Relaxed structures: GaAs0.3125P0.6875/Al0.1875Ga0.8125As on GaAs(001)

Each layer is strained to the substrate's lattice, and an alloy is one quasirandom cell.

A superlattice of the two layers (Al4As33Ga44P15), relaxed in r2SCAN:
96
Lattice="7.9917 0 0 0 7.9917 0 0 0 33.0635" pbc="T T T"
Ga 4.037 0 0.615
Ga 7.946 0.011 0.632
Ga 3.998 3.995 0.66
Ga 7.989 3.984 0.678
As 2.005 0.007 1.983
P 5.983 0.009 1.968
P 2.008 3.985 1.987
P 5.984 3.986 1.986
Ga 5.948 1.99 3.311
Ga 2.001 5.946 3.323
Ga 5.989 6.001 3.271
Ga 2.046 2.041 3.359
P 4.012 1.997 4.7
As 7.978 1.996 4.693
As 4.012 5.995 4.7
As 7.975 5.995 4.695
Ga 4.049 3.951 6.049
Ga 3.999 0.045 6.076
Ga 7.99 0.003 6.107
Ga 7.937 3.993 6.083
P 2.004 0.008 7.41
P 5.988 0.007 7.409
As 2.004 3.989 7.412
P 5.986 3.988 7.415
Ga 5.994 2 8.727
Ga 5.988 5.992 8.718
Ga 1.997 1.952 8.773
Ga 2.005 6.04 8.761
P 4.011 1.994 10.053
P 7.976 1.994 10.054
P 4.011 5.998 10.051
P 7.977 5.998 10.054
Ga 4.05 -0.001 11.351
Ga 7.937 0.007 11.361
Ga 4 3.997 11.361
Ga 7.988 3.989 11.371
As 2.004 0.008 12.697
P 5.986 0.007 12.714
P 2.007 3.989 12.681
P 5.986 3.991 12.686
Ga 5.948 2.009 14.028
Ga 1.999 5.943 14.022
Ga 5.992 5.985 13.994
Ga 2.046 2.049 14.059
P 4.004 2.011 15.408
As 7.986 2.009 15.408
As 4.002 5.984 15.413
As 7.985 5.985 15.415
Al 0.001 0.006 16.803
Ga 3.996 0.046 16.766
Ga 4.006 3.952 16.785
Ga 7.983 3.993 16.823
As 2.008 0.011 18.195
As 5.985 0.011 18.196
As 2.01 3.986 18.202
As 5.983 3.987 18.22
Ga 2.002 1.998 19.621
Ga 5.99 1.994 19.626
Ga 2.012 5.995 19.6
Ga 5.98 5.999 19.607
As 0.002 1.996 21.03
As 3.995 1.997 21.036
As 0.002 5.996 21.007
As 3.994 5.995 21.03
Al 0.001 4 22.422
Ga 3.996 3.997 22.441
Al 0.001 7.987 22.425
Ga 3.995 7.99 22.443
As 1.994 3.997 23.841
As 5.998 3.997 23.841
As 1.993 7.99 23.843
As 5.999 7.99 23.842
Ga 2 1.998 25.252
Ga 5.992 1.999 25.253
Ga 2 5.993 25.254
Ga 5.992 5.992 25.255
As 0.001 1.994 26.663
As 3.995 1.996 26.665
As 0.001 5.996 26.663
As 3.995 5.995 26.665
Ga 0.003 3.995 28.064
Ga 3.992 3.996 28.07
Al 0 7.991 28.075
Ga 3.996 7.99 28.08
As 1.995 3.997 29.484
As 5.996 3.996 29.466
As 1.994 7.989 29.488
As 5.997 7.989 29.487
Ga 1.998 1.999 30.894
Ga 5.992 2.009 30.882
Ga 1.995 5.992 30.902
Ga 5.996 5.981 30.889
As 4.002 2.009 32.293
As 7.984 2.009 32.295
As 4.003 5.981 32.296
As 7.984 5.982 32.316
